Relaxed structures from a DFT study of interstitial C near the interface of SiO2 on the polar faces of 4H-SiC

They can include metastable forms and reference structures, such as a clean host or a free molecule. Learned potentials proposed many of the starting structures, and made any amorphous part.

A periodic cell (C92H8O63Si120, charge -1, net moment 1 μB), relaxed in HSE06:
283
Lattice="11.0972 0 0 -0.4268 11.089 0 -0.8096 0.6209 25.9901" pbc="T T T"
C 4.049 4.616 0.51
C 3.163 7.612 0.638
C 7.957 1.033 0.746
C 4.93 1.617 0.668
C 0.962 5.286 0.733
C 6.147 6.847 0.712
C 8.263 9.014 0.72
C 10.841 0.106 0.768
C 1.881 2.371 0.772
C 10.007 3.038 0.798
C 7.026 3.878 0.788
C 9.18 6.056 0.814
C 0.177 8.28 0.814
C 5.297 9.805 0.796
C 2.313 10.551 0.771
Si 3.622 2.883 1.243
Si 2.746 5.838 1.176
Si 5.727 5.115 1.297
Si 4.87 8.073 1.339
Si 1.891 8.809 1.349
Si 7.027 10.314 1.28
Si 1.449 0.651 1.384
Si 6.591 2.164 1.363
Si 0.599 3.567 1.395
Si 8.733 4.307 1.396
Si -0.231 6.574 1.443
Si 7.846 7.307 1.356
Si 9.973 9.492 1.379
Si 4.028 11.031 1.374
Si 9.628 1.354 1.506
C 2.747 5.835 3.131
C 6.592 2.147 3.248
C 3.616 2.892 3.17
C 5.724 5.104 3.2
C 7.872 7.31 3.239
C 4.875 8.064 3.224
C 1.902 8.798 3.236
C 7.03 10.307 3.201
C 1.463 0.663 3.264
C 9.598 1.383 3.341
C 0.614 3.602 3.272
C 8.732 4.351 3.27
C -0.225 6.565 3.296
C 9.995 9.516 3.263
C 4.032 11.029 3.251
Si 5.307 3.382 3.848
Si 2.336 4.119 3.827
Si 4.446 6.333 3.827
Si 6.59 8.565 3.839
Si 6.168 0.426 3.868
Si 3.181 1.173 3.857
Si 0.206 1.89 3.926
Si 8.296 2.629 3.898
Si 10.441 4.839 3.898
Si 7.434 5.588 3.86
Si 1.493 7.066 3.854
Si 9.578 7.798 3.889
Si 3.604 9.301 3.867
Si 0.615 10.021 3.878
Si 8.723 10.748 3.904
C 5.312 3.381 5.746
C 2.338 4.123 5.737
C 4.455 6.34 5.731
C 1.489 7.072 5.748
C 6.592 8.564 5.738
C 6.17 0.422 5.758
C 3.183 1.172 5.754
C 0.199 1.898 5.798
C 8.296 2.635 5.778
C 10.439 4.849 5.776
C 7.441 5.594 5.751
C 9.583 7.807 5.77
C 3.607 9.304 5.757
C 0.621 10.029 5.768
C 8.724 10.76 5.783
Si 1.482 0.668 6.396
Si 9.579 1.403 6.396
Si 6.586 2.145 6.388
Si 3.612 2.892 6.382
Si 0.633 3.628 6.391
Si 8.726 4.363 6.385
Si 5.732 5.108 6.37
Si 2.761 5.844 6.378
Si -0.223 6.578 6.377
Si 7.868 7.325 6.369
Si 4.885 8.068 6.366
Si 1.907 8.799 6.383
Si 10.011 9.534 6.392
Si 7.015 10.281 6.393
Si 4.037 11.029 6.386
C 7.87 7.334 8.247
C 1.484 0.675 8.277
C 9.581 1.411 8.271
C 6.586 2.145 8.273
C 3.616 2.889 8.271
C 0.635 3.632 8.271
C 8.731 4.366 8.26
C 5.735 5.112 8.255
C 2.759 5.849 8.267
C -0.222 6.586 8.255
C 4.887 8.073 8.253
C 1.908 8.803 8.266
C 10.015 9.544 8.267
C 7.015 10.29 8.275
C 4.039 11.031 8.277
Si 7.876 0.927 8.916
Si 4.887 1.662 8.939
Si 1.914 2.405 8.912
Si 10.023 3.133 8.894
Si 7.015 3.872 8.878
Si 4.029 4.612 8.903
Si 1.054 5.356 8.905
Si 9.159 6.103 8.864
Si 6.163 6.843 8.881
Si 3.19 7.575 8.904
Si 0.2 8.309 8.892
Si 8.301 9.061 8.888
Si 5.311 9.794 8.912
Si 2.337 10.53 8.903
Si -0.658 11.275 8.895
C 7.014 3.872 10.747
C 9.156 6.108 10.73
C 7.884 0.936 10.812
C 1.919 2.413 10.8
C 10.029 3.134 10.776
C 4.027 4.616 10.791
C 1.055 5.358 10.799
C 6.161 6.852 10.763
C 3.195 7.583 10.802
C 0.199 8.309 10.772
C 8.302 9.074 10.765
C 5.312 9.8 10.808
C 2.338 10.534 10.783
C -0.654 11.284 10.771
C 4.891 1.665 10.862
Si 8.726 4.377 11.325
Si 1.484 0.683 11.387
Si 9.6 1.42 11.442
Si 0.63 3.63 11.436
Si 5.749 5.115 11.357
Si 2.764 5.859 11.431
Si -0.245 6.58 11.392
Si 7.877 7.339 11.358
Si 1.903 8.815 11.406
Si 10.021 9.556 11.374
Si 7.021 10.299 11.425
Si 6.617 2.171 11.465
Si 3.606 2.911 11.489
Si 4.899 8.081 11.45
Si 4.027 11.011 11.474
C 8.721 4.384 13.14
C 1.492 0.687 13.23
C 5.748 5.117 13.199
C 7.886 7.358 13.215
C 10.028 9.56 13.235
C 0.625 3.63 13.332
C 2.775 5.883 13.325
C -0.26 6.566 13.276
C 1.887 8.822 13.276
C 7.017 10.313 13.306
C 9.617 1.418 13.358
C 6.638 2.181 13.385
C 3.604 2.931 13.446
C 4.913 8.085 13.383
C 4.022 10.995 13.388
Si 7.47 5.615 13.785
Si 9.592 7.831 13.822
Si 5.367 3.44 13.934
Si 10.364 4.835 13.883
Si 4.523 6.332 13.889
Si 1.434 7.106 13.877
Si 6.655 8.576 13.938
Si 0.622 10.068 13.869
Si 8.744 10.77 13.894
Si 6.161 0.447 13.966
Si 3.164 1.156 13.958
Si 0.247 1.887 13.959
Si 8.395 2.742 13.968
Si 2.274 4.209 14.01
Si 3.556 9.24 14.029
H 1.279 7.163 15.324
O 9.519 7.95 15.448
O 5.55 3.682 15.549
O 4.761 6.194 15.509
O 0.654 10.235 15.506
O 8.737 10.52 15.518
O 6.041 0.471 15.571
O 2.95 1.014 15.578
O 0.471 1.691 15.585
C 9.886 4.332 15.619
O 2 4.52 15.616
O 6.987 8.586 15.561
O 3.326 8.954 15.64
C 9.016 3.298 15.688
Si 8.48 9.023 16.113
Si 1.499 0.574 16.209
H 10.359 4.697 16.526
Si 5.198 4.962 16.479
Si 2.411 5.157 17.064
O 2.447 6.773 17.073
Si 3.079 8.273 17.116
Si 6.193 0.776 17.154
O 7.256 1.941 17.335
O 3.888 4.586 17.345
Si 8.734 2.604 17.39
O 6.264 5.333 17.617
O 8.761 8.984 17.672
O 4.816 1.372 17.782
O 4.533 8.218 17.799
O 6.084 10.403 17.771
O 1.199 11.504 17.804
O 9.792 1.513 17.876
O 2.069 9.118 18.056
O 8.752 3.937 18.334
O 1.513 4.607 18.29
Si 5.594 9.121 18.617
H 9.315 1.065 18.663
O 8.976 6.581 18.749
Si 1.471 10.349 18.934
O 6.787 8.123 19.041
Si 8.4 8.079 18.959
Si 4.532 2.218 19.135
O 2.965 2.595 19.204
Si 5.882 5.046 19.209
O 5.442 3.508 19.345
Si 8.711 5.119 19.409
Si 1.853 3.677 19.594
O 8.255 0.787 19.732
H 4.846 5.95 19.702
O 0.076 10.061 19.684
O 4.874 9.638 19.947
O 0.496 2.964 20.09
O 7.235 5.22 20.071
O 2.519 10.688 20.143
O 9.038 8.701 20.288
O 4.914 1.242 20.355
O 9.793 4.834 20.567
Si 4.062 10.812 20.666
O 2.414 4.57 20.856
Si -0.961 9.722 20.886
Si 8.675 0.982 21.207
Si -0.586 3.515 21.181
O 9.431 2.416 21.577
O 9.421 10.961 21.613
O 1.067 6.59 21.771
O -0.137 8.929 22.043
Si 1.611 5.113 22.156
O 4.515 10.665 22.218
O 7.386 0.877 22.273
O 0.353 4.1 22.415
Si 0.237 7.559 22.753
Si 5.643 11.49 23.063
O 9.99 6.758 23.224
O 2.483 5.338 23.513
O 5.228 1.512 23.869
O 1.186 7.839 24.048
O 8.808 4.455 24.138
O 9.742 2.023 24.317
O 4.191 3.675 24.278
O 5.027 5.993 24.309
O 3.942 8.207 24.292
O 6.683 8.206 24.315
O 2.346 10.097 24.346
O 6.132 10.598 24.322
O 2.63 1.576 24.394
O 8.702 10.349 24.384
O -0.008 11.248 24.359
Si 9.591 5.857 24.49
Si 3.659 5.129 24.605
Si 4.097 2.172 24.769
Si 5.305 7.502 24.832
Si 2.437 8.547 24.774
Si 7.303 9.647 24.852
Si 1.49 11.317 24.917
Si 9.615 11.62 24.883
Si 8.785 3.104 25.058
O -0.103 5.634 25.317
O 7.441 2.125 25.364
O 8.572 6.761 25.377
H 0.99 3.004 25.668
H 6.244 4.482 25.684
H -0.653 8.856 25.71
H 4.464 10.439 25.694

A periodic cell (C92H8O63Si120, charge -2), relaxed in HSE06:
283
Lattice="11.0972 0 0 -0.4268 11.089 0 -0.8096 0.6209 25.9901" pbc="T T T"
C 4.046 4.615 0.512
C 3.159 7.611 0.639
C 7.953 1.033 0.748
C 4.926 1.616 0.67
C 0.959 5.285 0.734
C 6.143 6.846 0.713
C 8.259 9.014 0.721
C 10.838 0.105 0.769
C 1.877 2.37 0.772
C 10.004 3.037 0.799
C 7.023 3.878 0.788
C 9.177 6.055 0.813
C 0.174 8.279 0.814
C 5.293 9.804 0.797
C 2.309 10.55 0.772
Si 3.619 2.883 1.247
Si 2.742 5.838 1.181
Si 5.723 5.114 1.301
Si 4.866 8.073 1.343
Si 7.023 10.313 1.284
Si 1.446 0.65 1.387
Si 6.588 2.163 1.367
Si 0.595 3.567 1.398
Si 8.73 4.307 1.398
Si -0.235 6.574 1.445
Si 7.843 7.306 1.359
Si 1.887 8.808 1.352
Si 9.97 9.491 1.382
Si 4.025 11.03 1.378
Si 9.624 1.354 1.509
C 2.742 5.835 3.132
C 6.588 2.147 3.248
C 3.612 2.892 3.17
C 5.719 5.103 3.2
C 7.867 7.309 3.239
C 4.871 8.064 3.224
C 1.898 8.798 3.236
C 7.026 10.307 3.201
C 1.459 0.663 3.264
C 9.594 1.383 3.341
C 0.609 3.602 3.272
C 8.728 4.351 3.269
C -0.229 6.565 3.295
C 9.991 9.516 3.263
C 4.028 11.029 3.251
Si 2.331 4.119 3.831
Si 4.442 6.333 3.832
Si 6.586 8.565 3.844
Si 6.164 0.426 3.872
Si 3.176 1.172 3.861
Si 0.202 1.89 3.93
Si 8.292 2.629 3.903
Si 5.302 3.382 3.853
Si 10.436 4.838 3.903
Si 7.43 5.588 3.864
Si 1.488 7.066 3.858
Si 9.573 7.798 3.894
Si 3.6 9.3 3.872
Si 0.611 10.02 3.882
Si 8.719 10.748 3.908
C 5.307 3.381 5.745
C 2.333 4.123 5.737
C 4.45 6.34 5.73
C 1.483 7.072 5.748
C 6.588 8.564 5.738
C 6.165 0.423 5.758
C 3.178 1.172 5.753
C 0.194 1.898 5.798
C 8.292 2.636 5.778
C 10.434 4.849 5.776
C 7.437 5.595 5.751
C 9.578 7.807 5.769
C 3.603 9.303 5.757
C 0.616 10.029 5.767
C 8.72 10.76 5.783
Si 1.477 0.668 6.401
Si 9.574 1.404 6.404
Si 6.581 2.146 6.395
Si 3.607 2.891 6.387
Si 0.627 3.628 6.397
Si 8.721 4.364 6.393
Si 5.728 5.108 6.377
Si 2.755 5.845 6.383
Si -0.229 6.578 6.385
Si 7.863 7.325 6.377
Si 4.88 8.067 6.372
Si 1.901 8.798 6.388
Si 10.006 9.534 6.398
Si 7.01 10.281 6.399
Si 4.032 11.029 6.392
C 7.865 7.334 8.247
C 1.478 0.675 8.275
C 9.575 1.412 8.271
C 6.582 2.147 8.273
C 3.61 2.888 8.269
C 0.628 3.633 8.27
C 8.725 4.367 8.261
C 5.73 5.113 8.254
C 2.752 5.85 8.264
C -0.229 6.586 8.256
C 4.883 8.073 8.252
C 1.903 8.803 8.266
C 10.01 9.544 8.266
C 7.01 10.291 8.274
C 4.034 11.031 8.276
Si 7.871 0.928 8.923
Si 4.883 1.663 8.944
Si 1.908 2.406 8.916
Si 10.015 3.136 8.906
Si 7.011 3.875 8.89
Si 4.024 4.613 8.908
Si 1.047 5.356 8.912
Si 9.15 6.102 8.878
Si 6.158 6.842 8.892
Si 3.185 7.575 8.909
Si 0.193 8.309 8.899
Si 8.295 9.06 8.897
Si 5.306 9.794 8.917
Si 2.331 10.53 8.908
Si -0.664 11.275 8.901
C 7.008 3.874 10.75
C 9.147 6.109 10.736
C 7.879 0.938 10.812
C 1.912 2.413 10.797
C 10.02 3.139 10.78
C 4.02 4.617 10.781
C 1.047 5.359 10.798
C 6.155 6.853 10.763
C 3.19 7.583 10.8
C 0.193 8.308 10.774
C 8.296 9.072 10.763
C 5.308 9.801 10.807
C 2.333 10.534 10.783
C -0.66 11.284 10.771
C 4.887 1.666 10.86
Si 1.477 0.684 11.39
Si 9.595 1.426 11.447
Si 0.622 3.631 11.442
Si 8.709 4.388 11.367
Si 5.748 5.118 11.384
Si 2.758 5.855 11.43
Si -0.257 6.578 11.402
Si 7.866 7.33 11.393
Si 1.897 8.813 11.41
Si 10.011 9.555 11.379
Si 7.021 10.297 11.429
Si 6.615 2.177 11.472
Si 3.601 2.914 11.486
Si 4.899 8.079 11.455
Si 4.025 11.013 11.475
C 1.488 0.685 13.231
C 8.704 4.396 13.163
C 5.733 5.117 13.194
C 7.875 7.357 13.22
C 10.024 9.56 13.235
C 0.626 3.632 13.334
C 2.762 5.885 13.315
C -0.27 6.567 13.282
C 1.883 8.82 13.277
C 7.012 10.317 13.305
C 9.614 1.419 13.355
C 6.634 2.185 13.386
C 3.596 2.926 13.43
C 4.91 8.086 13.38
C 4.02 10.995 13.385
Si 9.564 7.825 13.82
Si 3.162 1.158 13.95
Si 5.358 3.455 13.923
Si 10.344 4.829 13.884
Si 4.521 6.322 13.874
Si 1.424 7.1 13.873
Si 6.663 8.567 13.936
Si 0.615 10.064 13.867
Si 8.741 10.774 13.89
Si 6.162 0.453 13.961
Si 0.242 1.89 13.959
Si 8.396 2.76 13.97
Si 2.28 4.208 14.005
Si 3.557 9.238 14.024
Si 7.441 5.621 14.065
H 1.284 7.157 15.322
O 9.527 7.971 15.448
O 5.48 3.645 15.549
O 4.697 6.206 15.504
O 0.66 10.23 15.507
O 8.74 10.534 15.517
O 6.045 0.469 15.57
O 2.957 1.012 15.573
O 0.477 1.684 15.585
C 9.934 4.287 15.626
O 2.052 4.508 15.62
O 6.979 8.619 15.565
O 3.329 8.967 15.64
C 9.059 3.262 15.693
Si 8.479 9.033 16.105
Si 1.507 0.57 16.201
Si 5.266 4.991 16.432
H -0.67 4.641 16.526
Si 6.205 0.777 17.145
Si 2.474 5.164 17.056
O 2.445 6.783 17.079
Si 3.09 8.275 17.107
O 7.274 1.935 17.342
Si 8.758 2.589 17.387
O 3.959 4.64 17.362
O 6.312 5.337 17.607
O 8.764 8.994 17.668
O 4.83 1.368 17.785
O 4.543 8.221 17.795
O 6.094 10.408 17.775
O 1.209 11.506 17.801
O 9.801 1.493 17.904
O 2.088 9.123 18.062
O 8.779 3.919 18.342
O 1.565 4.609 18.281
Si 5.605 9.121 18.61
H 9.312 1.044 18.674
O 8.992 6.583 18.747
Si 8.41 8.079 18.946
Si 1.487 10.355 18.929
O 6.798 8.125 19.045
Si 4.557 2.222 19.132
O 2.989 2.592 19.218
Si 5.896 5.049 19.181
O 5.467 3.508 19.349
Si 8.718 5.117 19.395
Si 1.88 3.685 19.584
H 4.864 5.953 19.687
O 0.097 10.067 19.692
O 8.238 0.762 19.751
O 4.887 9.635 19.947
O 0.515 2.979 20.078
O 7.245 5.221 20.059
O 2.534 10.698 20.142
O 9.052 8.701 20.279
O 4.939 1.244 20.357
O 9.797 4.838 20.565
Si 4.08 10.816 20.657
O 2.429 4.573 20.86
Si -0.951 9.722 20.879
Si 8.682 0.978 21.213
Si -0.575 3.518 21.163
O 9.449 2.411 21.564
O 9.432 10.959 21.618
O 1.071 6.589 21.773
O -0.135 8.928 22.044
Si 1.616 5.111 22.152
O 4.528 10.668 22.214
O 7.403 0.887 22.297
O 0.359 4.098 22.408
Si 0.237 7.557 22.751
Si 5.649 11.494 23.064
O 9.99 6.756 23.224
O 2.48 5.338 23.517
O 5.227 1.513 23.872
O 8.806 4.453 24.139
O 1.183 7.837 24.051
O 9.74 2.023 24.318
O 4.188 3.674 24.28
O 5.024 5.993 24.311
O 3.938 8.205 24.294
O 6.679 8.206 24.316
O 2.342 10.095 24.348
O 6.129 10.598 24.327
O 2.629 1.574 24.395
O 8.699 10.347 24.387
O -0.011 11.248 24.361
Si 9.59 5.855 24.489
Si 3.656 5.129 24.608
Si 4.096 2.171 24.772
Si 5.302 7.502 24.835
Si 2.433 8.545 24.777
Si 7.299 9.648 24.855
Si 1.488 11.316 24.92
Si 9.612 11.62 24.885
Si 8.783 3.103 25.059
O -0.106 5.633 25.318
O 7.438 2.125 25.364
O 8.569 6.76 25.375
H 0.986 3.004 25.668
H 6.24 4.481 25.684
H -0.656 8.856 25.71
H 4.458 10.437 25.694

A periodic cell (C92H8O63Si120, charge -2), relaxed in HSE06:
283
Lattice="11.0972 0 0 -0.4268 11.089 0 -0.8096 0.6209 25.9901" pbc="T T T"
C 4.049 4.633 0.51
C 3.157 7.623 0.632
C 7.955 1.046 0.743
C 4.923 1.633 0.662
C 0.96 5.298 0.733
C 6.145 6.862 0.711
C 8.263 9.027 0.718
C 10.84 0.111 0.781
C 1.876 2.381 0.772
C 10.004 3.05 0.805
C 7.023 3.889 0.787
C 9.176 6.065 0.813
C 0.172 8.288 0.814
C 5.293 9.816 0.796
C 2.307 10.56 0.772
Si 3.617 2.898 1.245
Si 2.742 5.85 1.181
Si 5.725 5.128 1.301
Si 4.865 8.085 1.341
Si 7.024 10.325 1.283
Si 1.448 0.661 1.392
Si 6.587 2.175 1.362
Si 0.597 3.579 1.399
Si 8.728 4.318 1.402
Si -0.235 6.582 1.446
Si 7.844 7.318 1.359
Si 1.885 8.817 1.352
Si 9.971 9.498 1.39
Si 4.024 11.043 1.374
Si 9.623 1.364 1.512
C 2.743 5.843 3.13
C 6.588 2.153 3.242
C 3.613 2.9 3.167
C 5.721 5.111 3.198
C 7.868 7.317 3.237
C 4.87 8.071 3.221
C 1.898 8.804 3.234
C 7.027 10.314 3.198
C 4.028 11.037 3.246
C 1.46 0.67 3.265
C 9.594 1.39 3.341
C 0.611 3.61 3.271
C 8.728 4.358 3.27
C -0.229 6.571 3.294
C 9.991 9.521 3.265
Si 2.332 4.126 3.831
Si 4.442 6.34 3.831
Si 6.586 8.571 3.842
Si 6.165 0.432 3.87
Si 3.178 1.18 3.86
Si 0.203 1.897 3.93
Si 8.291 2.635 3.902
Si 5.303 3.389 3.85
Si 10.437 4.844 3.903
Si 7.43 5.594 3.864
Si 1.488 7.072 3.858
Si 9.574 7.803 3.895
Si 3.6 9.307 3.869
Si 0.612 10.026 3.883
Si 8.719 10.753 3.909
C 5.309 3.384 5.742
C 2.334 4.126 5.734
C 7.438 5.597 5.748
C 4.451 6.342 5.727
C 1.484 7.074 5.745
C 6.588 8.566 5.734
C 6.167 0.425 5.754
C 3.18 1.175 5.75
C 0.196 1.9 5.795
C 8.292 2.637 5.775
C 10.435 4.851 5.774
C 9.579 7.808 5.768
C 3.604 9.306 5.753
C 0.618 10.031 5.765
C 8.721 10.762 5.781
Si 1.48 0.669 6.4
Si 9.576 1.405 6.401
Si 6.582 2.147 6.393
Si 3.609 2.893 6.385
Si 0.629 3.629 6.396
Si 8.722 4.365 6.39
Si 5.729 5.11 6.375
Si 2.757 5.846 6.382
Si -0.227 6.579 6.383
Si 7.863 7.326 6.375
Si 4.881 8.069 6.371
Si 1.903 8.8 6.388
Si 10.008 9.534 6.396
Si 7.011 10.282 6.397
Si 4.034 11.03 6.39
C 5.731 5.11 8.25
C 7.865 7.332 8.243
C 4.884 8.07 8.25
C 1.482 0.672 8.271
C 9.577 1.409 8.267
C 6.583 2.144 8.268
C 3.612 2.886 8.265
C 0.631 3.63 8.266
C 8.727 4.365 8.256
C 2.755 5.848 8.261
C -0.226 6.583 8.252
C 1.905 8.801 8.264
C 10.012 9.54 8.262
C 7.011 10.287 8.27
C 4.035 11.028 8.273
Si 7.872 0.924 8.918
Si 4.884 1.659 8.941
Si 1.91 2.402 8.914
Si 10.018 3.132 8.902
Si 7.012 3.871 8.886
Si 4.026 4.61 8.907
Si 1.05 5.353 8.909
Si 9.152 6.1 8.872
Si 6.16 6.839 8.89
Si 3.187 7.571 8.909
Si 0.196 8.305 8.897
Si 8.297 9.057 8.895
Si 5.308 9.79 8.917
Si 2.334 10.527 8.908
Si -0.66 11.27 8.896
C 7.01 3.866 10.744
C 9.15 6.105 10.726
C 7.88 0.928 10.804
C 1.915 2.405 10.794
C 10.022 3.131 10.773
C 4.023 4.609 10.78
C 1.05 5.351 10.793
C 6.156 6.844 10.76
C 3.191 7.575 10.799
C 0.197 8.3 10.77
C 8.298 9.065 10.76
C 5.31 9.793 10.806
C 2.337 10.526 10.782
C -0.654 11.273 10.76
C 4.887 1.656 10.854
Si 1.48 0.676 11.389
Si 9.601 1.411 11.434
Si 0.624 3.623 11.44
Si 8.713 4.384 11.356
Si 5.751 5.109 11.384
Si 2.761 5.847 11.43
Si -0.255 6.569 11.397
Si 7.868 7.321 11.387
Si 1.899 8.806 11.41
Si 10.015 9.548 11.376
Si 7.023 10.29 11.427
Si 6.614 2.166 11.462
Si 3.603 2.905 11.485
Si 4.9 8.069 11.454
Si 4.028 11.004 11.478
C 8.705 4.392 13.148
C 1.488 0.675 13.228
C 5.736 5.103 13.194
C 7.877 7.344 13.213
C 10.029 9.547 13.231
C 9.618 1.395 13.33
C 0.627 3.625 13.326
C 2.765 5.873 13.316
C -0.269 6.554 13.273
C 1.885 8.81 13.277
C 7.015 10.304 13.303
C 6.631 2.169 13.371
C 3.601 2.913 13.427
C 4.91 8.071 13.377
C 4.025 10.984 13.392
Si 9.569 7.811 13.807
Si 8.395 2.74 13.914
Si 5.364 3.441 13.922
Si 10.339 4.819 13.892
Si 4.525 6.306 13.879
Si 1.423 7.088 13.869
Si 6.663 8.552 13.927
Si 0.617 10.056 13.869
Si 8.745 10.757 13.891
Si 6.17 0.44 13.966
Si 3.16 1.147 13.951
Si 0.237 1.884 13.959
Si 2.281 4.191 13.998
Si 3.559 9.223 14.023
Si 7.447 5.605 14.064
H 1.274 7.144 15.317
O 9.531 7.943 15.434
O 5.503 3.622 15.55
O 4.712 6.182 15.508
O 0.664 10.217 15.509
O 8.744 10.499 15.516
O 6.083 0.464 15.581
O 2.956 1.001 15.571
O 0.481 1.667 15.579
C 9.144 3.158 15.574
C 9.984 4.204 15.611
O 2.066 4.473 15.616
O 6.973 8.597 15.557
O 3.339 8.942 15.642
Si 8.478 8.996 16.091
Si 1.505 0.56 16.207
H 9.193 2.44 16.378
Si 5.289 4.966 16.436
H -0.507 4.353 16.498
Si 2.486 5.13 17.047
O 2.437 6.747 17.056
Si 3.077 8.236 17.096
Si 6.216 0.73 17.164
O 3.972 4.61 17.358
O 7.397 1.74 17.465
O 6.318 5.31 17.631
O 8.736 8.888 17.656
O 4.841 1.391 17.752
O 4.517 8.155 17.812
O 6.039 10.353 17.826
O 1.265 11.485 17.8
O 2.08 9.079 18.055
O 9.996 1.357 18.15
O 1.583 4.593 18.285
Si 8.66 2.022 18.491
O 8.705 3.691 18.61
Si 5.576 9.04 18.634
O 8.947 6.432 18.729
Si 8.387 7.94 18.908
Si 1.489 10.32 18.913
O 6.777 8.045 19.047
Si 4.558 2.204 19.123
Si 5.873 5.032 19.199
O 2.999 2.601 19.286
O 5.474 3.481 19.369
Si 8.665 5.014 19.496
Si 1.904 3.722 19.618
H 4.814 5.92 19.674
O 0.1 10.005 19.665
O 7.98 1.488 19.914
O 4.889 9.554 19.995
O 7.185 5.231 20.133
O 2.533 10.644 20.143
O 0.542 3.057 20.169
O 9.06 8.577 20.223
O 4.956 1.178 20.307
O 9.741 4.849 20.704
Si 4.077 10.768 20.653
Si 10.079 9.69 20.776
O 2.447 4.673 20.861
Si 8.659 1.154 21.304
Si -0.518 3.59 21.271
O 9.219 10.947 21.315
O 9.596 2.415 21.751
O 1.055 6.697 21.763
O -0.263 9.009 22.059
Si 1.652 5.237 22.153
O 4.536 10.679 22.218
O 7.397 0.927 22.34
O 0.421 4.21 22.48
Si 0.186 7.639 22.743
Si 5.625 11.517 23.087
O 9.972 6.792 23.226
O 2.53 5.493 23.503
O 5.206 1.548 23.869
O 1.136 7.929 24.039
O 8.822 4.463 24.136
O 4.114 3.696 24.249
O 5.065 5.992 24.328
O 3.924 8.184 24.287
O 6.673 8.236 24.308
O 6.12 10.627 24.341
O 2.607 1.589 24.394
O 9.762 2.038 24.356
O 2.377 10.121 24.357
O 8.688 10.383 24.369
O -0.014 11.237 24.362
Si 9.592 5.876 24.486
Si 3.666 5.172 24.607
Si 4.066 2.2 24.768
Si 5.306 7.514 24.834
Si 2.426 8.563 24.77
Si 7.296 9.671 24.856
Si 1.486 11.322 24.922
Si 9.618 11.628 24.908
Si 8.791 3.122 25.071
O -0.101 5.662 25.313
O 7.441 2.143 25.359
O 8.557 6.763 25.374
H 0.984 3.013 25.668
H 6.245 4.497 25.684
H -0.658 8.864 25.71
H 4.456 10.45 25.694
